Relaxed surfaces of TeSe3Zn4 (I-42m)

Miller indices refer to the conventional cell with roughly a = 5.8 Å, c = 11.6 Å. A slab's termination, or an adsorbate's site, needn't be the most stable one. Unless it was free, the lattice is the bulk crystal's, which may come from another functional.

A (110) slab (9 Se, 3 Te and 12 Zn atoms), relaxed in r2SCAN with the first 8 atoms held:
24
Lattice="7.0727 0 0 -2.3474 6.6718 0 0 0 24.5749" pbc="T T F"
Zn 3.583 2.471 11.218
Se 3.536 0 11.313
Se -1.174 3.336 11.313
Zn -1.127 5.807 11.408
Se 0 0 13.357
Zn -0.094 2.455 13.357
Te 2.363 3.336 13.357
Zn 2.379 5.946 13.357
Se -1.095 3.257 7.117
Se 1.289 6.624 7.117
Zn -0.78 5.562 7.63
Zn 3.878 2.263 7.738
Zn -0.017 2.626 9.217
Zn 2.242 5.816 9.217
Te 7.051 0.016 9.289
Se 2.348 3.346 9.255
Se 3.502 0.027 15.361
Se 5.863 3.359 15.361
Zn -1.199 5.858 15.424
Zn 3.547 2.497 15.58
Zn 0.334 2.358 16.901
Zn 2.612 5.574 16.901
Se 2.41 3.302 17.576
Te -2.256 6.607 17.711

A (102) slab (15 Se, 5 Te and 20 Zn atoms), relaxed in r2SCAN:
40
Lattice="5.781 0 0 0 16.3381 0 0 0 22.5988" pbc="T T F"
Te 2.908 2.034 6.888
Se 2.919 6.101 7.116
Se 2.932 10.266 7.126
Se 2.868 14.219 7.109
Zn 1.677 4.146 7.694
Zn 1.902 8.187 7.66
Zn 1.74 16.236 7.71
Zn 1.739 12.221 7.785
Zn 4.274 14.28 9.102
Zn 4.238 2.013 9.155
Zn 4.17 6.025 9.21
Zn 4.132 10.294 9.247
Se 5.664 16.324 9.234
Se 5.665 4.048 9.281
Te 5.673 8.171 9.252
Se 5.661 12.24 9.303
Se 2.809 2.022 11.227
Zn 1.413 4.072 11.229
Zn 1.273 0.068 11.259
Se 2.818 6.11 11.299
Zn 1.273 12.153 11.34
Te 2.815 14.279 11.299
Zn 1.413 8.148 11.37
Se 2.809 10.199 11.372
Te 5.673 4.05 13.347
Se 5.665 8.173 13.318
Se 5.661 16.319 13.296
Zn 4.132 1.927 13.352
Zn 4.17 6.196 13.388
Zn 4.238 10.208 13.444
Se 5.664 12.235 13.365
Zn 4.274 14.279 13.496
Zn 1.739 0 14.814
Zn 1.902 4.034 14.939
Zn 1.677 8.074 14.905
Zn 1.74 12.322 14.889
Se 2.932 1.954 15.473
Se 2.919 6.12 15.483
Se 2.868 14.34 15.49
Te 2.908 10.187 15.711

A (001) slab (9 Se, 3 Te and 12 Zn atoms), relaxed in r2SCAN with the first 14 atoms held:
24
Lattice="5.781 0 0 0 5.781 0 0 0 31.5752" pbc="T T F"
Se 0 0 11.406
Te 2.891 2.891 11.406
Zn 1.378 1.378 12.902
Zn 4.403 4.403 12.902
Se 2.891 0 14.292
Se 0 2.891 14.292
Zn 4.268 1.513 15.682
Zn 1.513 4.268 15.682
Te 0 0 17.178
Se 2.891 2.891 17.178
Zn 1.513 1.513 18.673
Zn 4.268 4.268 18.673
Se 2.891 0 20.064
Se 0 2.891 20.064
Zn 1.506 1.506 8.336
Se 5.637 3.029 8.448
Se 3.029 5.637 8.448
Zn 4.398 1.381 9.888
Zn 1.381 4.398 9.888
Zn 4.369 1.409 21.471
Zn 1.409 4.369 21.471
Se 5.588 5.588 22.912
Te 3.093 3.093 23.133
Zn 1.383 1.383 23.175
